Relaxed structures from a DFT study of interstitial O at the metastable form of the coincidence interface of NiAl(110) with N-terminated wurtzite AlN(000-1)

They can include metastable forms and reference structures, such as a clean host or a free molecule. Learned potentials proposed many of the starting structures, and made any amorphous part.

A periodic cell (Al98N44Ni54O), relaxed in r2SCAN with the first 38 atoms held:
197
Lattice="0 8.0993 0 -11.4542 0 0 0.1889 -0.3385 24.4539" pbc="T T T"
N -10.871 3.323 20.532
N -3.589 7.029 20.545
N -6.723 7.764 20.53
N -9.821 0.411 20.607
N -1.492 1.144 20.635
N -4.625 1.876 20.607
N -7.736 2.589 20.554
N -2.55 4.084 20.575
N -5.661 4.83 20.601
N -8.753 5.549 20.598
N -0.423 6.28 20.581
Al -6.376 1.395 21.144
Al -10.5 5.042 21.148
Al -2.197 5.852 21.076
Al -5.342 6.616 21.146
Al -3.248 0.661 21.201
Al -9.485 2.189 21.177
Al -1.157 2.929 21.226
Al -7.391 4.315 21.241
Al -8.442 7.317 21.246
Al -0.1 -0.074 21.276
Al -4.289 3.638 21.269
Ni -6.408 7.71 23.436
Ni -9.312 3.598 23.514
Ni -3.569 7.716 23.55
Ni -0.73 3.635 23.642
Al -10.753 1.602 23.724
Al -7.868 1.613 23.695
Al -4.984 1.639 23.67
Al -2.144 1.629 23.71
Ni -6.478 3.649 23.66
Ni -3.63 3.664 23.713
Al -7.865 5.667 23.731
Al -5.024 5.658 23.745
Ni -9.245 7.667 23.692
Ni -0.677 7.699 23.726
Al -10.72 5.675 23.776
Al -2.141 5.668 23.79
Al -10.913 3.973 1.207
Al -8.074 3.973 1.213
Al -5.213 3.988 1.248
Al -2.337 3.988 1.24
Al -8.022 8.032 1.212
Al -5.211 8.044 1.169
Al -2.362 8.039 1.224
Ni -9.476 1.929 1.26
Ni -6.619 1.976 1.255
Ni -3.786 1.979 1.282
Ni -0.917 1.951 1.285
Ni -9.461 6.004 1.306
Ni -6.633 5.994 1.312
Ni -3.796 6.018 1.285
Ni -0.894 6.012 1.288
Al -10.909 8.029 1.257
Ni -9.499 3.984 3.236
Ni -6.61 8.039 3.238
Ni -3.782 8.043 3.249
Al -10.936 1.959 3.263
Al -8.052 1.961 3.268
Al -5.193 1.962 3.275
Al -2.349 1.961 3.277
Ni -6.62 3.993 3.283
Ni -3.769 3.987 3.289
Ni -0.914 3.981 3.255
Al -10.933 6.009 3.292
Al -8.055 6.012 3.306
Al -5.188 6.017 3.304
Al -2.348 6.014 3.291
Ni -9.484 8.033 3.279
Ni -0.922 8.036 3.275
Ni -9.529 1.964 5.243
Al -10.934 -0.061 5.294
Al -8.041 -0.067 5.272
Al -5.189 -0.065 5.314
Al -2.36 -0.061 5.318
Ni -6.587 1.976 5.263
Ni -3.752 1.965 5.302
Ni -0.943 1.958 5.285
Al -10.956 3.995 5.28
Al -8.075 3.99 5.263
Al -5.176 3.987 5.321
Al -2.338 3.994 5.319
Ni -9.519 6.02 5.308
Ni -6.597 5.986 5.314
Ni -3.753 6.009 5.345
Ni -0.937 6.034 5.314
Al -8.078 1.96 7.163
Ni -9.463 -0.068 7.318
Ni -6.632 -0.086 7.336
Ni -0.912 -0.045 7.313
Al -10.972 1.959 7.264
Al -5.177 1.966 7.325
Ni -9.525 3.992 7.27
Ni -6.648 3.986 7.303
Al -10.961 6.017 7.32
Al -8.056 6.01 7.267
Ni -3.763 -0.044 7.399
Al -2.337 1.964 7.394
Ni -3.741 3.995 7.381
Ni -0.942 3.989 7.357
Al -5.189 6.018 7.366
Al -2.326 6.02 7.418
Ni -9.467 1.958 9.101
Ni -6.802 2.159 9.1
Ni -9.464 6.013 9.216
Al -10.829 -0.081 9.333
Al -10.895 3.942 9.296
Al -5.278 4.009 9.341
Ni -6.711 5.982 9.298
Al -2.222 -0.082 9.379
Al -5.236 -0.025 9.391
Al -8.192 4.023 9.375
Al -2.366 3.976 9.429
Al -8.07 -0.018 9.471
Ni -0.808 1.904 9.455
Ni -3.797 1.966 9.45
Ni -0.759 5.951 9.537
Ni -3.808 6.057 9.502
O -6.636 0.678 10.441
Ni -3.603 -0.02 11.226
Al -10.332 1.99 11.248
Ni -0.808 3.792 11.234
Ni -0.624 -0.067 11.289
Ni -4.042 3.826 11.305
Ni -6.864 4.38 11.272
Al -10.57 5.775 11.343
Ni -8.237 6.537 11.292
Al -5.826 2.026 11.357
Al -2.271 5.945 11.405
Al -5.27 6.136 11.358
Al -2.362 1.995 11.517
N -9.576 2.148 12.999
N -3.181 0.767 13.114
N -6.283 1.492 13.117
N -1.227 2.894 13.108
N -8.42 7.303 13.098
N -0.119 -0.044 13.198
N -7.385 4.36 13.164
N -10.553 5.17 13.153
N -5.308 6.589 13.188
N -4.248 3.665 13.271
N -2.194 5.881 13.284
Al -7.773 2.615 13.605
Al -6.696 7.808 13.634
Al -9.807 0.37 13.65
Al -10.898 3.384 13.666
Al -8.748 5.558 13.693
Al -3.567 7.093 13.738
Al -1.43 1.123 13.803
Al -4.572 1.92 13.794
Al -2.538 4.122 13.778
Al -5.66 4.803 13.762
Al -0.458 6.337 13.8
N -7.757 2.594 15.549
N -9.813 0.395 15.574
N -10.867 3.347 15.576
N -8.774 5.543 15.603
N -3.572 7.056 15.643
N -6.696 7.777 15.571
N -1.481 1.143 15.665
N -4.598 1.872 15.664
N -2.517 4.089 15.674
N -5.655 4.818 15.653
N -0.438 6.296 15.68
Al -0.085 -0.042 16.223
Al -3.229 0.698 16.249
Al -6.372 1.426 16.169
Al -9.483 2.147 16.161
Al -1.145 2.905 16.223
Al -4.274 3.642 16.222
Al -7.408 4.35 16.174
Al -10.507 5.099 16.198
Al -2.193 5.854 16.223
Al -5.332 6.589 16.183
Al -8.438 7.31 16.16
N -0.109 -0.017 18.119
N -3.234 0.725 18.134
N -6.367 1.45 18.076
N -9.488 2.173 18.067
N -1.157 2.917 18.109
N -4.289 3.659 18.115
N -7.407 4.382 18.085
N -10.514 5.119 18.099
N -2.197 5.872 18.123
N -5.335 6.604 18.086
N -8.457 7.333 18.072
Al -6.718 7.79 18.639
Al -9.818 0.424 18.695
Al -1.485 1.166 18.724
Al -4.627 1.906 18.692
Al -7.747 2.629 18.654
Al -10.862 3.358 18.654
Al -2.544 4.101 18.68
Al -5.668 4.844 18.685
Al -8.766 5.578 18.682
Al -0.434 6.317 18.674
Al -3.591 7.059 18.656

A periodic cell (Al98N44Ni54O), relaxed in r2SCAN with the first 38 atoms held:
197
Lattice="0 8.0993 0 -11.4542 0 0 0.1889 -0.3385 24.4539" pbc="T T T"
N -10.871 3.323 20.532
N -3.589 7.029 20.545
N -6.723 7.764 20.53
N -9.821 0.411 20.607
N -1.492 1.144 20.635
N -4.625 1.876 20.607
N -7.736 2.589 20.554
N -2.55 4.084 20.575
N -5.661 4.83 20.601
N -8.753 5.549 20.598
N -0.423 6.28 20.581
Al -6.376 1.395 21.144
Al -10.5 5.042 21.148
Al -2.197 5.852 21.076
Al -5.342 6.616 21.146
Al -3.248 0.661 21.201
Al -9.485 2.189 21.177
Al -1.157 2.929 21.226
Al -7.391 4.315 21.241
Al -8.442 7.317 21.246
Al -0.1 -0.074 21.276
Al -4.289 3.638 21.269
Ni -6.408 7.71 23.436
Ni -9.312 3.598 23.514
Ni -3.569 7.716 23.55
Ni -0.73 3.635 23.642
Al -10.753 1.602 23.724
Al -7.868 1.613 23.695
Al -4.984 1.639 23.67
Al -2.144 1.629 23.71
Ni -6.478 3.649 23.66
Ni -3.63 3.664 23.713
Al -7.865 5.667 23.731
Al -5.024 5.658 23.745
Ni -9.245 7.667 23.692
Ni -0.677 7.699 23.726
Al -10.72 5.675 23.776
Al -2.141 5.668 23.79
Al -10.907 3.971 1.209
Al -8.07 3.97 1.214
Al -2.331 3.986 1.242
Al -8.018 8.028 1.211
Al -5.205 8.041 1.167
Al -2.357 8.037 1.222
Ni -9.474 1.925 1.26
Ni -0.908 1.95 1.284
Ni -6.616 1.972 1.252
Ni -3.777 1.977 1.281
Al -5.207 3.984 1.25
Ni -9.458 6.001 1.305
Ni -6.628 5.99 1.316
Ni -3.791 6.015 1.287
Ni -0.889 6.009 1.287
Al -10.904 8.025 1.255
Ni -9.491 3.974 3.238
Ni -6.601 8.032 3.235
Ni -3.768 8.037 3.243
Al -10.926 1.953 3.269
Al -8.048 1.953 3.266
Al -5.182 1.956 3.267
Al -2.333 1.956 3.274
Ni -6.612 3.984 3.285
Ni -3.755 3.979 3.295
Ni -0.902 3.975 3.262
Al -10.926 6 3.295
Al -8.048 6.003 3.307
Al -5.178 6.008 3.304
Al -2.335 6.005 3.293
Ni -9.478 8.022 3.277
Ni -0.912 8.029 3.267
Ni -6.572 1.96 5.244
Al -10.933 -0.068 5.29
Al -8.03 -0.073 5.267
Ni -9.517 1.95 5.256
Ni -3.731 1.956 5.292
Ni -0.929 1.952 5.288
Al -10.938 3.984 5.295
Al -8.063 3.984 5.263
Al -5.168 3.98 5.321
Al -2.318 3.981 5.337
Ni -9.51 6.023 5.309
Ni -6.582 5.989 5.318
Ni -3.735 5.99 5.343
Ni -0.923 6.014 5.326
Al -5.166 8.022 5.298
Al -2.341 8.025 5.308
Al -8.03 1.954 7.157
Ni -9.468 -0.064 7.299
Ni -6.593 -0.094 7.306
Ni -0.914 -0.06 7.317
Al -10.959 1.954 7.279
Al -5.148 1.955 7.288
Ni -9.484 3.992 7.293
Ni -6.641 3.978 7.311
Al -10.944 6.001 7.325
Al -8.037 6.007 7.265
Ni -3.727 -0.074 7.377
Al -2.33 1.956 7.399
Ni -3.747 3.98 7.39
Ni -0.908 3.962 7.396
Al -5.172 6.002 7.37
Al -2.31 5.994 7.424
Ni -9.385 1.813 9.046
Ni -6.676 1.96 9.114
Ni -9.435 6.031 9.188
Al -10.833 -0.093 9.32
Ni -6.708 6.019 9.337
Al -2.227 -0.095 9.379
Al -8.001 -0.048 9.398
Al -5.229 -0.033 9.354
Ni -3.852 1.973 9.449
Al -10.863 3.941 9.352
Al -8.1 3.969 9.397
Al -5.31 4.008 9.361
Al -2.381 3.967 9.434
Ni -0.826 1.91 9.467
Ni -3.801 6.04 9.496
Ni -0.73 5.926 9.563
O -9.465 3.25 10.435
Ni -3.654 0.003 11.201
Ni -0.614 -0.034 11.281
Al -10.403 1.965 11.314
Al -5.832 1.991 11.272
Ni -0.906 3.815 11.269
Ni -4.044 3.874 11.31
Ni -6.845 4.49 11.313
Ni -8.197 6.658 11.289
Al -10.553 5.922 11.357
Al -2.28 5.98 11.406
Al -5.296 6.251 11.365
Al -2.405 1.999 11.51
N -6.312 1.473 13.042
N -9.609 2.129 13.042
N -3.204 0.774 13.108
N -1.242 2.901 13.115
N -10.568 5.174 13.12
N -8.442 7.309 13.121
N -0.137 -0.05 13.209
N -7.4 4.358 13.171
N -5.322 6.594 13.22
N -4.268 3.664 13.26
N -2.214 5.89 13.286
Al -7.796 2.607 13.586
Al -6.713 7.807 13.639
Al -9.83 0.367 13.684
Al -10.911 3.394 13.68
Al -8.761 5.555 13.69
Al -3.583 7.103 13.745
Al -1.452 1.126 13.8
Al -4.604 1.918 13.765
Al -2.56 4.128 13.776
Al -5.673 4.808 13.759
Al -0.477 6.333 13.804
N -7.765 2.588 15.537
N -9.83 0.39 15.596
N -4.621 1.871 15.644
N -10.879 3.353 15.582
N -8.789 5.541 15.601
N -3.581 7.059 15.648
N -6.71 7.781 15.573
N -1.496 1.145 15.663
N -2.533 4.09 15.671
N -5.666 4.817 15.652
N -0.45 6.292 15.681
Al -0.103 -0.044 16.229
Al -3.246 0.704 16.244
Al -6.385 1.426 16.174
Al -9.492 2.147 16.16
Al -1.159 2.908 16.223
Al -4.29 3.639 16.217
Al -7.418 4.346 16.167
Al -10.517 5.102 16.207
Al -2.207 5.854 16.224
Al -5.343 6.589 16.18
Al -8.449 7.307 16.166
N -0.119 -0.017 18.122
N -3.244 0.728 18.131
N -6.374 1.451 18.078
N -9.494 2.174 18.066
N -1.164 2.918 18.109
N -4.296 3.657 18.112
N -7.414 4.38 18.081
N -10.52 5.121 18.104
N -2.204 5.871 18.124
N -5.341 6.604 18.085
N -8.462 7.332 18.075
Al -6.723 7.789 18.64
Al -9.824 0.424 18.694
Al -1.493 1.168 18.724
Al -4.634 1.907 18.695
Al -7.753 2.629 18.655
Al -10.868 3.358 18.655
Al -2.551 4.101 18.68
Al -5.674 4.843 18.683
Al -8.77 5.576 18.683
Al -0.441 6.317 18.677
Al -3.597 7.06 18.654

A periodic cell (Al98N44Ni54O), relaxed in r2SCAN with the first 38 atoms held:
197
Lattice="0 8.0993 0 -11.4542 0 0 0.1889 -0.3385 24.4539" pbc="T T T"
N -10.871 3.323 20.532
N -3.589 7.029 20.545
N -6.723 7.764 20.53
N -9.821 0.411 20.607
N -1.492 1.144 20.635
N -4.625 1.876 20.607
N -7.736 2.589 20.554
N -2.55 4.084 20.575
N -5.661 4.83 20.601
N -8.753 5.549 20.598
N -0.423 6.28 20.581
Al -6.376 1.395 21.144
Al -10.5 5.042 21.148
Al -2.197 5.852 21.076
Al -5.342 6.616 21.146
Al -3.248 0.661 21.201
Al -9.485 2.189 21.177
Al -1.157 2.929 21.226
Al -7.391 4.315 21.241
Al -8.442 7.317 21.246
Al -0.1 -0.074 21.276
Al -4.289 3.638 21.269
Ni -6.408 7.71 23.436
Ni -9.312 3.598 23.514
Ni -3.569 7.716 23.55
Ni -0.73 3.635 23.642
Al -10.753 1.602 23.724
Al -7.868 1.613 23.695
Al -4.984 1.639 23.67
Al -2.144 1.629 23.71
Ni -6.478 3.649 23.66
Ni -3.63 3.664 23.713
Al -7.865 5.667 23.731
Al -5.024 5.658 23.745
Ni -9.245 7.667 23.692
Ni -0.677 7.699 23.726
Al -10.72 5.675 23.776
Al -2.141 5.668 23.79
Al -10.92 3.971 1.208
Al -8.086 3.97 1.213
Al -5.227 3.985 1.244
Al -2.348 3.985 1.237
Al -8.033 8.028 1.211
Al -5.223 8.041 1.164
Al -2.374 8.036 1.218
Ni -9.486 1.924 1.256
Ni -0.924 1.948 1.28
Ni -6.631 1.971 1.252
Ni -3.799 1.978 1.278
Ni -9.471 6.003 1.305
Ni -6.645 5.991 1.314
Ni -3.807 6.014 1.284
Ni -0.902 6.007 1.285
Al -10.92 8.025 1.254
Ni -9.513 3.976 3.243
Ni -0.933 3.973 3.246
Ni -6.63 8.029 3.236
Ni -3.804 8.036 3.237
Al -10.954 1.954 3.262
Al -8.071 1.954 3.264
Al -5.215 1.955 3.269
Al -2.373 1.955 3.264
Ni -6.641 3.984 3.284
Ni -3.798 3.98 3.283
Al -10.954 5.999 3.293
Al -8.076 6.002 3.308
Al -5.208 6.01 3.3
Al -2.367 6.007 3.287
Ni -9.503 8.026 3.268
Ni -0.946 8.031 3.265
Ni -9.544 1.944 5.245
Al -10.983 -0.072 5.267
Al -5.207 -0.073 5.307
Al -2.39 -0.072 5.305
Ni -6.612 1.958 5.259
Ni -3.786 1.954 5.297
Ni -0.991 1.96 5.266
Al -10.977 3.984 5.277
Al -8.097 3.983 5.268
Al -5.209 3.98 5.322
Al -2.389 3.984 5.3
Ni -9.552 6.018 5.318
Ni -6.614 5.993 5.315
Ni -3.786 5.999 5.341
Ni -0.981 6.014 5.322
Al -8.068 8.025 5.263
Ni -9.544 -0.071 7.245
Al -11.033 1.946 7.218
Al -8.087 1.951 7.178
Ni -6.651 -0.078 7.319
Ni -0.964 -0.058 7.305
Al -5.213 1.959 7.32
Ni -9.527 3.977 7.295
Ni -6.673 3.983 7.311
Ni -1.02 3.967 7.292
Al -11.015 5.999 7.313
Al -8.081 6.012 7.254
Ni -3.773 -0.068 7.391
Al -2.392 1.952 7.403
Ni -3.804 3.987 7.399
Al -5.221 6.012 7.378
Al -2.362 6 7.434
Ni -9.548 1.859 9.022
Ni -9.499 6.108 9.141
Ni -6.771 1.992 9.171
Al -11.005 3.882 9.184
Ni -6.788 6.031 9.318
Al -10.898 -0.091 9.366
Al -2.277 -0.106 9.379
Al -8.103 0.009 9.377
Al -5.298 -0.036 9.37
Ni -0.853 1.88 9.419
Al -8.207 3.978 9.355
Al -5.375 4.027 9.381
Al -2.409 3.967 9.432
Ni -3.917 1.98 9.461
Ni -3.851 6.035 9.509
Ni -0.674 5.899 9.63
O -9.022 3.98 11.04
Ni -3.71 -0.014 11.207
Al -9.756 2.331 11.246
Ni -0.838 3.758 11.228
Ni -0.769 -0.033 11.292
Al -5.803 1.979 11.297
Ni -4.071 3.858 11.314
Ni -6.927 4.448 11.331
Al -10.222 5.4 11.317
Ni -8.123 6.789 11.298
Al -2.281 5.959 11.388
Al -5.373 6.205 11.372
Al -2.413 1.972 11.503
N -3.168 0.78 13.097
N -6.263 1.48 13.074
N -9.49 2.149 13.078
N -1.185 2.906 13.093
N -8.39 7.316 13.131
N -0.102 -0.038 13.154
N -10.488 5.154 13.172
N -5.273 6.603 13.22
N -4.212 3.668 13.272
N -7.319 4.376 13.26
N -2.164 5.887 13.26
Al -9.799 0.374 13.64
Al -7.705 2.626 13.668
Al -10.864 3.373 13.689
Al -8.695 5.568 13.739
Al -3.532 7.103 13.738
Al -6.663 7.813 13.66
Al -1.4 1.132 13.777
Al -4.554 1.926 13.779
Al -2.5 4.126 13.771
Al -5.603 4.821 13.784
Al -0.408 6.338 13.751
N -9.797 0.397 15.574
N -1.46 1.149 15.647
N -7.717 2.593 15.588
N -10.841 3.346 15.591
N -8.746 5.551 15.634
N -3.539 7.063 15.641
N -6.671 7.785 15.589
N -4.58 1.875 15.655
N -2.488 4.092 15.668
N -5.612 4.826 15.676
N -0.412 6.297 15.652
Al -0.069 -0.043 16.21
Al -3.203 0.705 16.241
Al -6.339 1.427 16.196
Al -9.459 2.144 16.168
Al -1.123 2.905 16.223
Al -4.244 3.643 16.225
Al -7.37 4.359 16.185
Al -10.488 5.105 16.198
Al -2.162 5.858 16.213
Al -5.3 6.596 16.19
Al -8.42 7.322 16.171
N -0.099 -0.016 18.113
N -3.219 0.728 18.129
N -6.348 1.451 18.093
N -9.475 2.174 18.072
N -1.144 2.917 18.109
N -4.271 3.657 18.118
N -7.39 4.386 18.095
N -10.504 5.123 18.101
N -2.181 5.873 18.118
N -5.318 6.609 18.092
N -8.444 7.34 18.08
Al -6.704 7.79 18.643
Al -9.809 0.426 18.695
Al -1.473 1.167 18.722
Al -4.61 1.908 18.697
Al -7.734 2.632 18.656
Al -10.851 3.36 18.653
Al -2.529 4.103 18.679
Al -5.651 4.846 18.685
Al -8.755 5.58 18.68
Al -0.422 6.319 18.674
Al -3.575 7.062 18.654

A periodic cell (Al98N44Ni54O), relaxed in r2SCAN with the first 38 atoms held:
197
Lattice="0 8.0993 0 -11.4542 0 0 0.1889 -0.3385 24.4539" pbc="T T T"
N -10.871 3.323 20.532
N -3.589 7.029 20.545
N -6.723 7.764 20.53
N -9.821 0.411 20.607
N -1.492 1.144 20.635
N -4.625 1.876 20.607
N -7.736 2.589 20.554
N -2.55 4.084 20.575
N -5.661 4.83 20.601
N -8.753 5.549 20.598
N -0.423 6.28 20.581
Al -6.376 1.395 21.144
Al -10.5 5.042 21.148
Al -2.197 5.852 21.076
Al -5.342 6.616 21.146
Al -3.248 0.661 21.201
Al -9.485 2.189 21.177
Al -1.157 2.929 21.226
Al -7.391 4.315 21.241
Al -8.442 7.317 21.246
Al -0.1 -0.074 21.276
Al -4.289 3.638 21.269
Ni -6.408 7.71 23.436
Ni -9.312 3.598 23.514
Ni -3.569 7.716 23.55
Ni -0.73 3.635 23.642
Al -10.753 1.602 23.724
Al -7.868 1.613 23.695
Al -4.984 1.639 23.67
Al -2.144 1.629 23.71
Ni -6.478 3.649 23.66
Ni -3.63 3.664 23.713
Al -7.865 5.667 23.731
Al -5.024 5.658 23.745
Ni -9.245 7.667 23.692
Ni -0.677 7.699 23.726
Al -10.72 5.675 23.776
Al -2.141 5.668 23.79
Al -10.914 3.971 1.212
Al -8.079 3.97 1.216
Al -5.216 3.984 1.249
Al -2.338 3.985 1.242
Al -8.024 8.028 1.21
Al -5.211 8.041 1.167
Al -2.366 8.037 1.221
Ni -9.481 1.924 1.257
Ni -0.917 1.949 1.284
Ni -6.622 1.972 1.254
Ni -3.786 1.979 1.283
Ni -9.465 6.004 1.306
Ni -6.635 5.989 1.315
Ni -3.797 6.014 1.286
Ni -0.896 6.008 1.287
Al -10.913 8.025 1.254
Ni -6.612 8.029 3.235
Ni -3.784 8.035 3.244
Al -10.941 1.954 3.267
Al -8.058 1.954 3.264
Al -5.194 1.954 3.27
Al -2.354 1.955 3.277
Ni -9.504 3.979 3.251
Ni -6.624 3.982 3.286
Ni -3.774 3.98 3.294
Ni -0.918 3.973 3.26
Al -10.942 5.999 3.295
Al -8.061 6.001 3.306
Al -5.191 6.008 3.302
Al -2.35 6.005 3.294
Ni -9.49 8.025 3.265
Ni -0.931 8.03 3.266
Ni -9.53 1.94 5.249
Ni -6.586 1.959 5.249
Al -2.366 -0.074 5.315
Ni -3.762 1.954 5.31
Ni -0.96 1.953 5.284
Al -10.953 3.98 5.297
Al -8.08 3.98 5.27
Al -5.19 3.979 5.327
Al -2.351 3.98 5.326
Ni -9.53 6.015 5.311
Ni -6.594 5.987 5.311
Ni -3.761 5.993 5.346
Ni -0.951 6.012 5.331
Al -10.961 8.025 5.272
Al -8.044 8.022 5.256
Al -5.188 8.024 5.312
Ni -9.501 -0.09 7.23
Al -10.992 1.947 7.246
Al -8.05 1.952 7.156
Ni -6.639 -0.083 7.323
Ni -0.93 -0.064 7.317
Al -5.201 1.96 7.324
Ni -9.494 3.971 7.327
Ni -6.663 3.986 7.317
Al -10.973 5.989 7.326
Al -8.051 6 7.25
Ni -3.755 -0.062 7.395
Al -2.356 1.952 7.417
Ni -3.776 3.981 7.39
Ni -0.962 3.965 7.351
Al -5.199 6.012 7.376
Al -2.336 6.001 7.434
Ni -9.456 1.809 8.999
Ni -9.433 6.122 9.143
Ni -6.783 2.013 9.181
Al -10.855 -0.102 9.343
Al -10.921 3.906 9.284
Ni -6.751 6.016 9.331
Al -2.245 -0.079 9.384
Al -8.048 -0.012 9.419
Al -5.278 -0.024 9.362
Al -5.337 4.023 9.364
Al -2.403 3.964 9.419
Ni -0.755 1.899 9.465
Ni -3.915 1.979 9.463
Al -8.216 3.975 9.454
Ni -3.823 6.054 9.501
Ni -0.699 5.911 9.601
O -9.675 3.876 10.802
Ni -3.692 -0.009 11.204
Al -10.066 2.111 11.231
Ni -0.686 -0.003 11.287
Al -5.818 1.996 11.292
Ni -0.99 3.817 11.264
Ni -4.047 3.856 11.309
Ni -6.843 4.438 11.313
Al -10.365 5.553 11.337
Ni -8.151 6.682 11.302
Al -2.274 5.986 11.398
Al -5.329 6.234 11.361
Al -2.399 1.955 11.483
N -9.545 2.14 13.038
N -3.187 0.779 13.1
N -6.284 1.476 13.06
N -1.206 2.913 13.102
N -8.414 7.312 13.123
N -0.12 -0.038 13.181
N -7.37 4.366 13.187
N -10.531 5.168 13.18
N -5.3 6.599 13.214
N -4.245 3.673 13.262
N -2.19 5.898 13.275
Al -7.751 2.615 13.617
Al -6.688 7.812 13.649
Al -9.815 0.37 13.656
Al -10.883 3.383 13.69
Al -8.73 5.566 13.719
Al -3.56 7.106 13.741
Al -1.425 1.136 13.783
Al -4.576 1.926 13.77
Al -2.531 4.133 13.768
Al -5.645 4.816 13.768
Al -0.442 6.344 13.78
N -9.812 0.395 15.58
N -4.6 1.876 15.647
N -7.742 2.593 15.555
N -10.859 3.347 15.59
N -8.764 5.547 15.62
N -3.564 7.063 15.644
N -6.691 7.785 15.58
N -1.48 1.151 15.652
N -2.512 4.094 15.666
N -5.645 4.823 15.659
N -0.433 6.299 15.67
Al -0.087 -0.04 16.217
Al -3.225 0.707 16.241
Al -6.363 1.429 16.181
Al -9.474 2.145 16.165
Al -1.143 2.908 16.221
Al -4.268 3.643 16.218
Al -7.396 4.352 16.179
Al -10.504 5.105 16.199
Al -2.186 5.859 16.217
Al -5.324 6.594 16.184
Al -8.434 7.316 16.168
N -0.109 -0.014 18.117
N -3.232 0.729 18.129
N -6.361 1.452 18.083
N -9.483 2.174 18.069
N -1.155 2.919 18.108
N -4.285 3.659 18.113
N -7.402 4.383 18.089
N -10.512 5.122 18.101
N -2.194 5.873 18.12
N -5.331 6.607 18.088
N -8.454 7.337 18.077
Al -6.714 7.791 18.641
Al -9.817 0.426 18.695
Al -1.484 1.169 18.723
Al -4.622 1.909 18.695
Al -7.743 2.63 18.656
Al -10.86 3.36 18.653
Al -2.541 4.103 18.679
Al -5.663 4.845 18.684
Al -8.763 5.579 18.681
Al -0.432 6.319 18.673
Al -3.587 7.062 18.654
